Relaxed structures from a DFT study of Zr(NMe2)4 adsorbed on Ge(100)-(2×1), with one H on each dimer atom

They can include metastable forms and reference structures, such as a clean host or a free molecule. Learned potentials proposed many of the starting structures, and made any amorphous part.

A slab (C8Ge56H48N4Zr), relaxed in r2SCAN+rVV10 with the first 32 atoms held:
117
Lattice="11.3135 0 0 0 11.3135 0 0 0 35" pbc="T T F"
H 3.677 0.849 5.007
H 9.331 0.846 5
H 4.808 1.98 5.007
H 10.467 1.982 5
H 0.846 3.674 5
H 6.505 3.677 5.007
H 1.982 4.811 5
H 7.637 4.808 5.007
H 3.674 6.503 5
H 9.334 6.505 5.007
H 4.811 7.639 5
H 10.465 7.637 5.007
H 0.849 9.334 5.007
H 6.503 9.331 5
H 1.98 10.465 5.007
H 7.639 10.467 5
Ge 2.828 0 5.937
Ge 8.485 0 5.937
Ge 0 2.828 5.937
Ge 5.657 2.828 5.937
Ge 2.828 5.657 5.937
Ge 8.485 5.657 5.937
Ge 0 8.485 5.937
Ge 5.657 8.485 5.937
Ge 1.414 1.414 7.352
Ge 7.071 1.414 7.352
Ge 4.243 4.243 7.352
Ge 9.899 4.243 7.352
Ge 1.414 7.071 7.352
Ge 7.071 7.071 7.352
Ge 4.243 9.899 7.352
Ge 9.899 9.899 7.352
Ge 11.294 0.021 8.758
Ge 2.808 2.849 8.758
Ge 8.507 2.806 8.758
Ge 0.026 5.633 8.757
Ge 5.634 5.68 8.757
Ge 2.85 8.461 8.758
Ge 8.461 8.507 8.755
Ge 5.678 11.293 8.758
Ge 4.243 1.416 10.088
Ge 7.068 4.242 10.081
Ge 9.9 7.071 10.075
Ge 1.417 9.898 10.085
Ge 9.904 1.416 10.25
Ge 1.422 4.243 10.254
Ge 4.239 7.066 10.256
Ge 7.067 9.897 10.25
Ge 8.492 5.652 11.433
Ge 11.308 8.485 11.439
Ge 2.837 11.307 11.449
Ge 5.65 2.839 11.45
Ge 8.486 0 11.699
Ge 0.011 2.828 11.71
Ge 2.831 5.653 11.727
Ge 5.653 8.481 11.711
Ge 1.504 1.328 13
Ge 6.994 1.496 12.982
Ge 4.327 4.16 13.036
Ge 9.827 4.327 12.993
Ge 7.159 6.984 12.983
Ge 1.324 7.156 12.997
Ge 9.976 9.821 12.993
Ge 4.16 9.97 13.016
Ge 7.973 3.345 14.245
Ge 9.005 7.96 14.248
Ge 5.149 0.524 14.255
Ge 3.368 2.273 14.275
Ge 6.225 5.119 14.258
Ge 10.771 6.199 14.255
Ge 2.278 9.012 14.261
Ge 0.525 10.784 14.251
H 2.403 5.359 15.539
H 5.568 0.175 15.692
H 2.982 2.605 15.726
H 8.349 2.967 15.689
H 5.926 5.509 15.714
H 11.137 5.834 15.702
H 8.606 8.335 15.686
H 2.583 8.629 15.723
H 0.145 11.166 15.693
H 3.674 6.497 16.02
C 3.055 5.669 16.376
H 4.894 9.001 16.427
H 3.123 10.891 16.445
H 3.722 4.818 16.585
H 0.109 8.21 16.861
H 0.767 4.612 17.235
N 2.294 6.055 17.534
C 4.718 8.954 17.515
C 3.072 10.713 17.535
H 10.397 9.457 17.582
H 10.009 7.74 17.814
H 4.917 7.918 17.828
C 10.838 8.464 17.755
N 3.37 9.347 17.87
H 2.064 10.974 17.865
H 3.783 0.101 17.998
C 1.456 4.975 18.013
H 5.474 9.588 18.001
H 2.05 4.11 18.349
Zr 2.286 7.788 18.666
H 0.84 5.303 18.86
N 0.358 8.444 18.94
C 10.93 8.785 20.132
H 10.502 9.796 20.065
H 10.091 8.092 20.303
H 2.761 5.321 20.531
N 3.055 7.4 20.533
H 3.54 9.42 20.85
H 0.267 8.749 21.007
C 3.177 6.106 21.167
H 4.229 5.849 21.366
C 3.62 8.452 21.353
H 4.685 8.274 21.57
H 2.648 6.075 22.131
H 3.102 8.533 22.32

A slab (C8Ge56H48N4Zr), relaxed in r2SCAN+rVV10 with the first 32 atoms held:
117
Lattice="11.3135 0 0 0 11.3135 0 0 0 35" pbc="T T F"
H 3.677 0.849 5.007
H 9.331 0.846 5
H 4.808 1.98 5.007
H 10.467 1.982 5
H 0.846 3.674 5
H 6.505 3.677 5.007
H 1.982 4.811 5
H 7.637 4.808 5.007
H 3.674 6.503 5
H 9.334 6.505 5.007
H 4.811 7.639 5
H 10.465 7.637 5.007
H 0.849 9.334 5.007
H 6.503 9.331 5
H 1.98 10.465 5.007
H 7.639 10.467 5
Ge 2.828 0 5.937
Ge 8.485 0 5.937
Ge 0 2.828 5.937
Ge 5.657 2.828 5.937
Ge 2.828 5.657 5.937
Ge 8.485 5.657 5.937
Ge 0 8.485 5.937
Ge 5.657 8.485 5.937
Ge 1.414 1.414 7.352
Ge 7.071 1.414 7.352
Ge 4.243 4.243 7.352
Ge 9.899 4.243 7.352
Ge 1.414 7.071 7.352
Ge 7.071 7.071 7.352
Ge 4.243 9.899 7.352
Ge 9.899 9.899 7.352
Ge 11.291 0.022 8.757
Ge 8.504 2.809 8.757
Ge 2.805 2.852 8.757
Ge 0.021 5.636 8.759
Ge 5.634 5.682 8.758
Ge 2.853 8.46 8.756
Ge 8.463 8.506 8.76
Ge 5.679 11.29 8.758
Ge 4.242 1.414 10.077
Ge 7.07 4.248 10.084
Ge 9.898 7.07 10.089
Ge 1.414 9.894 10.078
Ge 9.895 1.414 10.249
Ge 1.415 4.246 10.255
Ge 4.245 7.074 10.258
Ge 7.068 9.895 10.256
Ge 5.65 2.834 11.436
Ge 0.004 8.483 11.445
Ge 2.83 11.307 11.433
Ge 8.482 5.659 11.456
Ge 8.482 -0.001 11.709
Ge 11.307 2.83 11.704
Ge 2.831 5.661 11.717
Ge 5.658 8.485 11.728
Ge 1.488 1.327 12.974
Ge 6.984 1.502 12.985
Ge 4.326 4.164 13.005
Ge 9.818 4.322 13.006
Ge 7.151 6.984 13.024
Ge 1.337 7.156 13.008
Ge 9.981 9.816 12.997
Ge 4.159 9.99 13.009
Ge 5.118 0.559 14.248
Ge 3.338 2.295 14.235
Ge 7.954 3.349 14.259
Ge 6.187 5.115 14.282
Ge 10.792 6.182 14.264
Ge 9.032 7.95 14.263
Ge 2.29 9.029 14.263
Ge 0.525 10.792 14.252
H 5.175 9.006 15.627
H 5.5 0.245 15.702
H 2.924 2.624 15.677
H 8.338 2.934 15.69
H 3.196 5.164 15.69
H 5.79 5.494 15.725
H 11.164 5.81 15.71
H 8.695 8.334 15.713
H 2.661 8.665 15.71
H 0.151 11.18 15.694
H 6.313 7.812 16.261
C 5.791 8.747 16.503
H 2.646 6.584 16.593
H 6.559 9.531 16.605
C 2.945 5.54 16.697
H 4.818 3.528 17.035
H 2.071 4.965 17.04
H 8.588 5.496 16.975
H 3.667 10.196 17.328
H 7.357 4.37 17.565
N 4.048 5.428 17.613
N 4.996 8.596 17.702
C 4.418 4.063 17.913
C 8.029 5.175 17.872
H 8.778 7.722 18.049
C 4.355 9.824 18.103
H 3.569 3.479 18.297
H 5.089 10.626 18.288
N 7.292 6.263 18.46
H 8.766 4.75 18.571
Zr 5.289 6.756 18.572
H 5.201 4.035 18.687
C 8.159 7.346 18.878
H 3.782 9.671 19.019
H 7.571 8.196 19.252
H 8.839 7.041 19.687
H 2.653 6.796 19.939
N 4.666 6.947 20.523
C 3.254 6.915 20.846
H 2.931 7.842 21.341
H 6.545 7.103 21.442
H 3.005 6.081 21.52
C 5.485 7.093 21.705
H 5.261 8.027 22.241
H 5.327 6.267 22.415

A slab (C8Ge56H48N4Zr), relaxed in r2SCAN+rVV10 with the first 32 atoms held:
117
Lattice="11.3135 0 0 0 11.3135 0 0 0 35" pbc="T T F"
H 3.677 0.849 5.007
H 9.331 0.846 5
H 4.808 1.98 5.007
H 10.467 1.982 5
H 0.846 3.674 5
H 6.505 3.677 5.007
H 1.982 4.811 5
H 7.637 4.808 5.007
H 3.674 6.503 5
H 9.334 6.505 5.007
H 4.811 7.639 5
H 10.465 7.637 5.007
H 0.849 9.334 5.007
H 6.503 9.331 5
H 1.98 10.465 5.007
H 7.639 10.467 5
Ge 2.828 0 5.937
Ge 8.485 0 5.937
Ge 0 2.828 5.937
Ge 5.657 2.828 5.937
Ge 2.828 5.657 5.937
Ge 8.485 5.657 5.937
Ge 0 8.485 5.937
Ge 5.657 8.485 5.937
Ge 1.414 1.414 7.352
Ge 7.071 1.414 7.352
Ge 4.243 4.243 7.352
Ge 9.899 4.243 7.352
Ge 1.414 7.071 7.352
Ge 7.071 7.071 7.352
Ge 4.243 9.899 7.352
Ge 9.899 9.899 7.352
Ge 11.289 0.022 8.756
Ge 2.809 2.849 8.758
Ge 8.505 2.807 8.759
Ge 0.023 5.634 8.758
Ge 5.636 5.678 8.758
Ge 2.852 8.462 8.757
Ge 8.461 8.51 8.757
Ge 5.678 11.293 8.76
Ge 4.245 1.416 10.089
Ge 7.068 4.241 10.087
Ge 9.898 7.073 10.078
Ge 1.413 9.899 10.077
Ge 9.894 1.412 10.253
Ge 1.418 4.242 10.252
Ge 4.247 7.072 10.254
Ge 7.07 9.902 10.256
Ge 8.483 5.663 11.44
Ge 0 8.485 11.436
Ge 2.825 11.31 11.441
Ge 5.659 2.827 11.46
Ge 8.481 0.001 11.721
Ge 11.312 2.825 11.704
Ge 2.835 5.655 11.711
Ge 5.657 8.489 11.717
Ge 1.491 1.329 12.994
Ge 6.987 1.495 13.027
Ge 4.326 4.163 13.016
Ge 9.819 4.326 12.984
Ge 7.157 6.993 13.005
Ge 1.336 7.155 12.988
Ge 9.984 9.814 12.998
Ge 4.159 9.988 13.002
Ge 10.794 6.18 14.244
Ge 5.111 0.531 14.276
Ge 3.347 2.294 14.258
Ge 7.967 3.371 14.261
Ge 6.195 5.135 14.271
Ge 9.034 7.943 14.254
Ge 2.297 9.013 14.254
Ge 0.529 10.781 14.258
H 5.423 0.141 15.735
H 2.948 2.658 15.699
H 8.393 3.016 15.696
H 5.826 5.532 15.711
H 11.171 5.8 15.688
H 8.689 8.301 15.708
H 2.672 8.608 15.689
H 6.01 9.017 15.727
H 0.133 11.167 15.695
H 7.731 10.786 16.409
H 5.422 3.049 16.51
C 5.861 8.838 16.808
H 6.701 1.943 17.023
H 4.829 8.516 16.955
H 2.77 0.088 17.053
H 6.524 8.005 17.085
C 5.927 2.619 17.394
H 1.726 10.03 17.447
C 7.497 10.481 17.444
N 6.135 10.018 17.586
H 8.227 9.712 17.734
H 6.431 3.455 17.905
C 2.212 10.921 17.869
H 3.408 3.287 17.957
H 7.682 0.04 18.09
H 1.414 0.304 18.172
N 5.005 1.926 18.254
C 3.978 2.809 18.768
Zr 5.029 11.243 18.818
N 3.091 10.582 18.97
H 3.264 2.256 19.387
H 4.402 3.616 19.386
H 1.919 8.995 19.724
C 2.383 9.937 20.051
H 6.754 9.217 20.419
H 1.576 10.574 20.446
N 5.819 11.071 20.708
H 3.068 9.713 20.87
C 6.632 9.978 21.194
H 5.053 1.619 21.315
H 7.636 10.317 21.497
C 5.661 0.797 21.703
H 6.63 1.221 22.01
H 6.178 9.494 22.073
H 5.17 0.418 22.611

A slab (C8Ge56H48N4Zr), relaxed in r2SCAN+rVV10 with the first 32 atoms held:
117
Lattice="11.3135 0 0 0 11.3135 0 0 0 35" pbc="T T F"
H 3.677 0.849 5.007
H 9.331 0.846 5
H 4.808 1.98 5.007
H 10.467 1.982 5
H 0.846 3.674 5
H 6.505 3.677 5.007
H 1.982 4.811 5
H 7.637 4.808 5.007
H 3.674 6.503 5
H 9.334 6.505 5.007
H 4.811 7.639 5
H 10.465 7.637 5.007
H 0.849 9.334 5.007
H 6.503 9.331 5
H 1.98 10.465 5.007
H 7.639 10.467 5
Ge 2.828 0 5.937
Ge 8.485 0 5.937
Ge 0 2.828 5.937
Ge 5.657 2.828 5.937
Ge 2.828 5.657 5.937
Ge 8.485 5.657 5.937
Ge 0 8.485 5.937
Ge 5.657 8.485 5.937
Ge 1.414 1.414 7.352
Ge 7.071 1.414 7.352
Ge 4.243 4.243 7.352
Ge 9.899 4.243 7.352
Ge 1.414 7.071 7.352
Ge 7.071 7.071 7.352
Ge 4.243 9.899 7.352
Ge 9.899 9.899 7.352
Ge 11.29 0.023 8.757
Ge 8.507 2.809 8.759
Ge 2.804 2.854 8.757
Ge 0.021 5.636 8.758
Ge 5.636 5.678 8.759
Ge 2.852 8.462 8.758
Ge 8.464 8.504 8.759
Ge 5.679 11.289 8.755
Ge 4.242 1.414 10.074
Ge 7.073 4.245 10.089
Ge 9.898 7.068 10.088
Ge 1.413 9.899 10.079
Ge 9.902 1.418 10.253
Ge 1.414 4.248 10.256
Ge 4.243 7.066 10.256
Ge 7.068 9.894 10.251
Ge 2.825 0.005 11.435
Ge 5.653 2.825 11.438
Ge 0.004 8.483 11.442
Ge 8.485 5.658 11.46
Ge 8.483 -0.001 11.7
Ge 0.001 2.837 11.717
Ge 2.83 5.656 11.722
Ge 5.657 8.478 11.716
Ge 1.503 1.342 12.997
Ge 6.989 1.492 12.986
Ge 4.332 4.153 13.003
Ge 9.817 4.326 13.02
Ge 7.148 6.984 13.023
Ge 1.334 7.159 13.011
Ge 9.979 9.82 12.985
Ge 4.154 9.982 12.985
Ge 5.135 0.515 14.244
Ge 2.283 9.045 14.248
Ge 0.519 10.8 14.241
Ge 3.372 2.288 14.269
Ge 7.946 3.346 14.262
Ge 6.184 5.111 14.275
Ge 10.785 6.197 14.273
Ge 9.02 7.968 14.261
H 3.319 6.121 15.578
H 5.536 0.092 15.667
H 2.996 2.661 15.714
H 8.308 2.94 15.703
H 5.774 5.432 15.728
H 11.174 5.829 15.716
H 8.66 8.386 15.698
H 2.64 8.724 15.705
H 0.142 11.171 15.688
H 5.095 7.794 16.31
H 8.798 5.189 16.666
C 3.117 5.962 16.654
H 2.775 4.932 16.778
H 7.69 6.543 16.939
H 2.289 6.637 16.919
C 4.79 7.552 17.343
H 4.457 1.382 17.351
C 8.271 5.768 17.443
H 6.064 2.094 17.534
N 4.286 6.202 17.456
H 4.043 8.3 17.648
H 9.044 6.267 18.047
H 5.67 7.693 17.985
C 5.127 1.888 18.061
N 7.413 4.934 18.243
H 8.645 3.206 18.256
H 2.532 2.441 18.483
N 4.536 3.108 18.557
Zr 5.403 4.971 18.668
H 5.341 1.169 18.869
C 8.136 3.895 18.947
C 3.258 2.869 19.192
H 7.452 3.288 19.557
H 2.832 3.802 19.575
H 8.897 4.308 19.627
H 3.339 2.172 20.04
H 3.142 6.262 20.225
N 5.141 5.721 20.579
C 3.878 6.26 21.035
H 7.097 5.371 21.256
H 3.982 7.298 21.386
C 6.147 5.774 21.615
H 3.459 5.677 21.87
H 6.332 6.806 21.952
H 5.852 5.193 22.503

The free adsorbate (C8H24N4Zr), relaxed in r2SCAN+rVV10:
37
C8H24N4Zr
Zr 0.008 0.009 -0.021
C -2.802 0.643 -0.906
N -1.924 0.666 0.246
C -2.613 1.07 1.448
H -3.653 -0.041 -0.764
H -3.216 1.638 -1.124
H -2.261 0.31 -1.8
H -3.034 2.083 1.354
H -1.929 1.067 2.299
H -3.45 0.396 1.687
C 0.765 -2.02 -2.388
N 0.026 -1.685 -1.195
C -0.92 -2.716 -0.825
H 0.1 -2.174 -3.252
H 1.461 -1.218 -2.645
H 1.347 -2.945 -2.262
H -1.492 -2.419 0.063
H -0.422 -3.669 -0.59
H -1.648 -2.915 -1.627
C 0.745 2.811 -1.444
N 1.08 1.506 -0.93
C 2.501 1.229 -0.996
H -0.33 2.981 -1.371
H 1.036 2.919 -2.5
H 1.253 3.613 -0.887
H 2.725 0.241 -0.572
H 2.875 1.229 -2.031
H 3.093 1.964 -0.43
C 1.312 0.684 2.648
N 0.8 -0.401 1.838
C 1.007 -1.687 2.461
H 1.165 1.646 2.146
H 0.806 0.739 3.624
H 2.39 0.576 2.847
H 0.621 -2.489 1.827
H 2.075 -1.889 2.64
H 0.499 -1.753 3.435
